Relaxed structures: P42/mnm RuO2(100) on Pbam Ru5Si3(010)

3 cells of RuO2(100) on 2 of Ru5Si3(010), with [01-1] along [100]; the film is strained by +4.9% and −4.0% in the plane and −0.1% along its normal. The learned potential PET-MAD placed the film on the substrate, for up to three pairs of terminations. DFT then relaxed up to 6 Å on each side of the interface, with the rest of the substrate held and the rest of the film rigid, and the same atoms of each slab alone.

The interface (36 O, 48 Ru and 18 Si atoms), relaxed in r2SCAN+rVV10:
102
Lattice="0 5.2316 0 -8.0324 0 0 0 0 40.96" pbc="T T F"
Ru -6.023 4.869 6.795
Ru -2.007 4.869 6.795
Si -6.026 2.356 6.88
Si -2.009 2.356 6.88
Ru -8.029 0.761 7.564
Ru -4.013 0.761 7.564
Ru -4.018 3.302 7.977
Ru -0.002 3.302 7.977
Si -6.023 4.409 9.062
Si -2.007 4.409 9.062
Ru -6.024 1.724 9.234
Ru -2.008 1.724 9.234
Ru -4.016 5.2 10.178
Ru 0 5.2 10.178
Si -4.016 2.628 10.259
Si 0.001 2.628 10.259
Ru -6.024 3.492 11.354
Ru -2.007 3.492 11.354
Si -6.024 0.68 11.58
Si -2.008 0.68 11.58
Ru -4.016 1.791 12.465
Ru 0 1.791 12.465
Ru -4.016 4.407 12.914
Ru 0 4.407 12.914
Si -6.024 3.296 13.799
Si -2.008 3.296 13.799
Ru -6.024 0.866 14.064
Ru -2.008 0.866 14.064
Ru -3.952 2.631 15.124
Ru -0.066 2.606 15.118
Si -3.992 5.23 15.123
Si -0.014 5.216 15.127
Ru -6.013 4.268 16.117
Si -6.022 1.946 16.396
Si -2.033 1.946 16.396
Ru -2 4.484 16.35
Ru -7.814 0.725 17.371
Ru -4.231 0.763 17.357
Ru -7.986 3.255 17.753
Ru -3.997 3.328 17.897
Si -6.123 4.554 18.539
Ru -1.983 1.384 18.655
Si -1.954 4.21 18.777
Ru -5.965 1.937 19.322
Ru -4.21 5.158 19.884
Si -0.206 2.342 19.988
Ru -0.044 4.967 19.951
Si -3.647 2.279 20.11
O -0.193 1.334 21.408
O -2.97 3.118 21.376
O -5.421 4.96 21.419
Ru -6.273 1.413 22.084
Ru -0.968 3.189 22.114
Ru -3.628 4.897 22.268
O -7.141 3.068 22.826
O -4.46 1.324 22.916
O -1.77 4.808 22.89
O -7.131 0.425 23.536
O -1.788 2.167 23.57
O -4.517 3.868 23.58
Ru -0.947 0.565 24.341
Ru -6.342 4.034 24.323
Ru -3.623 2.296 24.367
O -2.8 0.708 25.189
O -5.499 2.444 25.184
O -0.128 4.198 25.173
O -0.124 1.594 25.743
O -5.496 5.069 25.739
O -2.806 3.337 25.751
Ru -6.333 1.415 26.58
Ru -0.973 3.167 26.584
Ru -3.659 4.905 26.585
O -4.501 1.248 27.43
O -7.178 2.991 27.43
O -1.823 4.735 27.43
O -7.181 0.377 27.954
O -1.826 2.121 27.954
O -4.504 3.865 27.954
Ru -0.974 0.547 28.809
Ru -3.651 2.291 28.809
Ru -6.329 4.035 28.809
O -2.805 0.72 29.65
O -5.482 2.464 29.65
O -0.127 4.208 29.65
O -0.126 1.592 30.203
O -2.804 3.336 30.203
O -5.481 5.08 30.203
Ru -6.326 1.426 31.049
Ru -0.971 3.17 31.049
Ru -3.649 4.913 31.049
O -4.497 1.257 31.891
O -7.175 3.001 31.891
O -1.82 4.745 31.891
O -7.149 0.403 32.461
O -1.794 2.147 32.461
O -4.472 3.891 32.461
Ru -1.03 0.49 33.289
Ru -3.708 2.234 33.289
Ru -6.385 3.978 33.289
O -2.687 0.877 34.178
O -5.364 2.621 34.178
O -0.009 4.365 34.178

The strained slab of P42/mnm RuO2(100) alone (36 O and 18 Ru atoms), relaxed in r2SCAN+rVV10:
54
Lattice="0 5.2316 0 -8.0324 0 0 0 0 26.88" pbc="T T F"
O -8.001 1.74 6.952
O -2.647 3.483 6.952
O -5.324 5.227 6.952
Ru -6.348 1.331 7.852
Ru -0.993 3.075 7.852
Ru -3.671 4.819 7.852
O -4.424 1.245 8.682
O -7.102 2.989 8.682
O -1.747 4.733 8.682
O -7.151 0.359 9.254
O -1.796 2.103 9.254
O -4.473 3.847 9.254
Ru -0.941 0.531 10.087
Ru -3.618 2.275 10.087
Ru -6.296 4.018 10.087
O -2.779 0.692 10.934
O -5.456 2.436 10.934
O -0.101 4.18 10.934
O -0.102 1.563 11.482
O -2.779 3.307 11.482
O -5.456 5.051 11.482
Ru -6.307 1.389 12.329
Ru -0.952 3.133 12.329
Ru -3.63 4.877 12.329
O -4.474 1.22 13.175
O -7.152 2.964 13.175
O -1.797 4.708 13.175
O -7.155 0.35 13.699
O -1.8 2.094 13.699
O -4.477 3.837 13.699
Ru -0.948 0.52 14.554
Ru -3.625 2.264 14.554
Ru -6.303 4.008 14.554
O -2.778 0.693 15.395
O -5.456 2.437 15.395
O -0.101 4.181 15.395
O -0.1 1.565 15.948
O -2.777 3.309 15.948
O -5.455 5.053 15.948
Ru -6.3 1.399 16.794
Ru -0.945 3.142 16.794
Ru -3.622 4.886 16.794
O -4.471 1.23 17.636
O -7.148 2.974 17.636
O -1.793 4.717 17.636
O -7.123 0.376 18.206
O -1.768 2.12 18.206
O -4.445 3.864 18.206
Ru -1.004 0.463 19.034
Ru -3.681 2.207 19.034
Ru -6.359 3.951 19.034
O -2.66 0.85 19.923
O -5.338 2.594 19.923
O -8.015 4.338 19.923

The interface (36 O, 48 Ru and 18 Si atoms), relaxed in r2SCAN+rVV10:
102
Lattice="0 5.2316 0 -8.0324 0 0 0 0 40.32" pbc="T T F"
Si -4.016 5.194 6.539
Si 0 5.194 6.539
Ru -8.03 2.482 6.624
Ru -4.014 2.482 6.624
Ru -6.022 4.418 7.465
Ru -2.006 4.418 7.465
Si -6.022 2.003 7.88
Si -2.006 2.003 7.88
Ru -4.016 0.781 8.761
Ru 0 0.781 8.761
Ru -4.017 3.409 9.166
Ru -0.001 3.409 9.166
Si -6.023 4.576 9.952
Si -2.007 4.576 9.952
Ru -6.024 1.747 10.313
Ru -2.008 1.747 10.313
Si -4.016 2.618 11.385
Si 0 2.618 11.385
Ru -4.017 5.219 11.374
Ru -0.001 5.219 11.374
Ru -6.024 3.482 12.433
Ru -2.008 3.482 12.433
Si -6.024 0.68 12.698
Si -2.008 0.68 12.698
Ru -4.016 1.791 13.583
Ru 0 1.791 13.583
Ru -4.016 4.407 14.032
Ru 0 4.407 14.032
Si -6.031 3.256 14.834
Si -2.008 3.223 14.856
Ru -2 0.799 15.173
Ru -6.026 0.857 15.178
Si -3.955 0.008 16.264
Ru -8.012 2.615 16.257
Ru -4.041 2.62 16.258
Si -0.05 5.177 16.274
Ru -5.986 4.404 17.224
Si -2.036 1.8 17.34
Ru -2.015 4.241 17.428
Si -6.027 1.995 17.645
Ru -3.989 0.821 18.492
Ru -0.021 0.81 18.49
Ru -7.793 3.382 18.93
Ru -4.238 3.434 19.136
Si -6.147 4.958 19.557
Ru -1.886 2.272 19.692
Si -2.112 4.728 19.674
Ru -5.984 1.838 20.33
O -1.953 0.618 20.929
O -7.164 4.336 20.888
O -4.396 2.789 21.021
Ru -8.029 0.908 21.598
Ru -5.222 4.447 21.734
Ru -2.571 2.696 21.958
O -6.109 0.996 22.29
O -0.708 2.522 22.542
O -3.358 4.325 22.548
O -0.701 5.138 23.149
O -3.434 1.619 23.221
O -6.038 3.483 23.202
Ru -2.537 0.054 24.014
Ru -5.254 1.836 23.986
Ru -7.901 3.555 23.962
O -4.436 0.215 24.81
O -7.083 1.964 24.8
O -1.706 3.702 24.824
O -1.723 1.101 25.385
O -4.411 2.834 25.388
O -7.087 4.589 25.364
Ru -7.929 0.93 26.215
Ru -2.574 2.672 26.22
Ru -5.256 4.415 26.21
O -6.099 0.757 27.065
O -0.744 2.501 27.065
O -3.422 4.245 27.065
O -3.424 1.631 27.589
O -6.102 3.375 27.589
O -0.747 5.119 27.589
Ru -2.572 0.057 28.444
Ru -5.25 1.801 28.444
Ru -7.927 3.545 28.444
O -4.403 0.23 29.285
O -7.08 1.974 29.285
O -1.726 3.718 29.285
O -1.724 1.102 29.838
O -4.402 2.846 29.838
O -7.079 4.59 29.838
Ru -7.924 0.936 30.684
Ru -2.57 2.68 30.684
Ru -5.247 4.423 30.684
O -6.095 0.767 31.526
O -0.74 2.511 31.526
O -3.418 4.255 31.526
O -3.393 1.657 32.096
O -6.07 3.401 32.096
O -0.715 5.144 32.096
Ru -2.628 0 32.924
Ru -5.306 1.744 32.924
Ru -7.983 3.488 32.924
O -4.285 0.388 33.813
O -6.962 2.131 33.813
O -1.607 3.875 33.813

The interface (36 O, 48 Ru and 18 Si atoms), relaxed in r2SCAN+rVV10:
102
Lattice="0 5.2316 0 -8.0324 0 0 0 0 40.96" pbc="T T F"
Ru -4.019 0.756 6.778
Ru -0.003 0.756 6.778
Ru -4.019 3.445 6.975
Ru -0.002 3.445 6.975
Si -6.026 4.412 7.839
Si -2.01 4.412 7.839
Ru -6.025 1.643 7.915
Ru -2.009 1.643 7.915
Ru -4.016 0.028 9.221
Ru 0 0.028 9.221
Si -4.017 2.653 9.173
Si -0.001 2.653 9.173
Ru -6.024 3.442 10.178
Ru -2.008 3.442 10.178
Si -6.024 0.65 10.54
Si -2.008 0.65 10.54
Ru -4.017 1.802 11.38
Ru -0.001 1.802 11.38
Ru -4.016 4.407 11.839
Ru 0 4.407 11.839
Si -6.024 3.296 12.724
Si -2.008 3.296 12.724
Ru -6.024 0.866 12.989
Ru -2.008 0.866 12.989
Si -4.016 0 14.058
Si 0 0 14.058
Ru -4.016 2.616 14.058
Ru 0 2.616 14.058
Ru -6.022 4.351 15.138
Ru -2.009 4.367 15.114
Si -6.027 1.907 15.324
Si -2.004 1.941 15.372
Ru -0.008 0.824 16.276
Ru -4.005 0.855 16.267
Ru -3.991 3.483 16.719
Ru -0.021 3.453 16.711
Si -6.026 4.56 17.585
Si -1.988 4.615 17.557
Ru -6.043 1.794 17.827
Ru -1.979 1.758 17.88
Ru -4.045 0.099 18.941
Si -3.998 2.645 18.905
Ru -8.006 5.205 18.934
Si -7.988 2.641 18.963
Ru -5.923 3.521 20.037
Ru -1.997 3.555 19.963
Si -2.078 0.648 20.099
Si -5.872 1.186 20.123
O -7.19 0.433 20.956
O -1.894 1.8 21.295
O -4.658 3.533 21.565
Ru -5.333 0.026 22.143
Ru -0.012 1.891 22.167
Ru -2.747 3.571 22.241
O -6.22 1.693 22.94
O -3.518 5.184 22.919
O -0.873 3.454 22.972
O -0.855 0.825 23.539
O -6.285 4.306 23.548
O -3.56 2.523 23.615
Ru -2.7 0.968 24.398
Ru -5.417 2.692 24.373
Ru -0.032 4.474 24.37
O -4.568 1.111 25.218
O -7.253 2.877 25.221
O -1.867 4.62 25.229
O -7.235 0.269 25.774
O -1.88 2.005 25.786
O -4.568 3.741 25.765
Ru -5.411 0.088 26.614
Ru -0.053 1.837 26.621
Ru -2.733 3.577 26.616
O -6.255 1.661 27.465
O -0.901 3.405 27.465
O -3.578 5.149 27.465
O -0.903 0.791 27.989
O -3.581 2.534 27.989
O -6.258 4.278 27.989
Ru -2.729 0.961 28.844
Ru -5.406 2.705 28.844
Ru -0.051 4.449 28.844
O -4.559 1.134 29.685
O -7.237 2.878 29.685
O -1.882 4.621 29.685
O -7.236 0.262 30.238
O -1.881 2.006 30.238
O -4.558 3.75 30.238
Ru -5.403 0.096 31.084
Ru -0.049 1.84 31.084
Ru -2.726 3.583 31.084
O -6.252 1.671 31.926
O -0.897 3.415 31.926
O -3.574 5.158 31.926
O -0.871 0.817 32.496
O -3.549 2.561 32.496
O -6.226 4.304 32.496
Ru -2.785 0.904 33.324
Ru -5.462 2.648 33.324
Ru -0.107 4.391 33.324
O -4.441 1.291 34.213
O -7.119 3.035 34.213
O -1.764 4.779 34.213
